Relaxed surfaces of Sb2O2Ba5 (Pnma)

Miller indices refer to the conventional cell with roughly a = 7.7 Å, b = 21.0 Å, c = 8.0 Å. A slab's termination, or an adsorbate's site, needn't be the most stable one. Unless it was free, the lattice is the bulk crystal's, which may come from another functional.

A (010) slab (20 Ba, 8 O and 8 Sb atoms), relaxed in r2SCAN with the first 18 atoms held:
36
Lattice="7.5021 0 0 0 7.5974 0 0 0 35.6757" pbc="T T F"
Sb 0.034 3.833 13.566
Sb 3.785 7.563 13.566
Ba 3.632 4.038 14.268
Ba 7.383 7.358 14.268
O 0.227 0.556 16.648
Ba 2.767 1.01 16.648
Ba 6.518 2.789 16.648
O 3.978 3.243 16.648
Ba 3.632 4.038 19.028
Ba 7.383 7.358 19.028
Sb 0.034 3.833 19.73
Sb 3.785 7.563 19.73
Ba 1.874 1.89 22.11
Ba 5.625 1.909 22.11
O 0 0 22.212
O 3.751 3.799 22.212
Ba 1.877 5.688 22.314
Ba 5.628 5.708 22.314
Ba 7.495 0.062 8.002
Ba 3.744 3.736 8.002
Sb 3.756 0.024 8.528
Sb 0.005 3.775 8.528
O 7.498 0.009 10.584
O 3.747 3.79 10.584
Ba 1.875 5.703 10.871
Ba 5.627 5.693 10.871
Ba 1.873 1.893 10.99
Ba 5.625 1.906 10.99
Sb 3.757 0.074 24.694
Sb 0.006 3.725 24.694
Ba 0.035 0.076 25.35
Ba 3.786 3.723 25.35
O 3.221 4.754 27.535
O 6.972 6.642 27.535
Ba 0.799 4.654 27.856
Ba 4.55 6.742 27.856

A (010) slab (40 Ba, 16 O and 16 Sb atoms), relaxed in r2SCAN with the first 48 atoms held:
72
Lattice="7.5021 0 0 0 15.1947 0 0 0 38.0553" pbc="T T F"
Ba 1.874 1.89 13.362
Ba 5.625 1.909 13.362
Ba 1.874 9.487 13.362
Ba 5.625 9.506 13.362
O 0 0 13.464
O 3.751 3.799 13.464
O 0 7.597 13.464
O 3.751 11.396 13.464
Ba 1.877 5.688 13.566
Ba 5.628 5.708 13.566
Ba 1.877 13.286 13.566
Ba 5.628 13.305 13.566
Sb 3.718 0.035 15.945
Sb 7.469 3.764 15.945
Sb 3.718 7.632 15.945
Sb 7.469 11.361 15.945
Ba 0.119 0.24 16.648
Ba 3.87 3.559 16.648
Ba 0.119 7.837 16.648
Ba 3.87 11.156 16.648
O 3.524 4.355 19.028
Ba 0.985 4.809 19.028
Ba 4.736 6.587 19.028
O 7.275 7.041 19.028
O 3.524 11.952 19.028
Ba 0.985 12.406 19.028
Ba 4.736 14.185 19.028
O 7.275 14.639 19.028
Ba 0.119 0.24 21.407
Ba 3.87 3.559 21.407
Ba 0.119 7.837 21.407
Ba 3.87 11.156 21.407
Sb 3.718 0.035 22.11
Sb 7.469 3.764 22.11
Sb 3.718 7.632 22.11
Sb 7.469 11.361 22.11
Ba 1.877 5.688 24.49
Ba 5.628 5.708 24.49
Ba 1.877 13.286 24.49
Ba 5.628 13.305 24.49
O 0 0 24.592
O 3.751 3.799 24.592
O 0 7.597 24.592
O 3.751 11.396 24.592
Ba 1.874 1.89 24.693
Ba 5.625 1.909 24.693
Ba 1.874 9.487 24.693
Ba 5.625 9.506 24.693
Ba 2.954 8.456 7.861
Ba 6.705 10.538 7.861
O 0.542 8.572 8.222
O 4.294 10.421 8.222
Ba 7.464 7.392 10.296
Ba 3.713 11.601 10.296
Ba 7.499 0.006 10.583
Ba 3.748 3.793 10.583
Sb 3.747 0.055 10.955
Sb 7.498 3.744 10.955
Sb 3.742 7.419 11
Sb 7.493 11.575 11
Sb 7.493 3.977 27.055
Sb 3.747 7.652 27.101
Sb 7.498 11.341 27.101
Sb 3.742 15.016 27.055
Ba 7.499 7.603 27.472
Ba 3.748 11.39 27.472
Ba 3.713 4.004 27.759
Ba 7.464 14.99 27.759
O 0.542 0.975 29.834
O 4.294 2.824 29.834
Ba 2.954 0.859 30.195
Ba 6.705 2.94 30.195
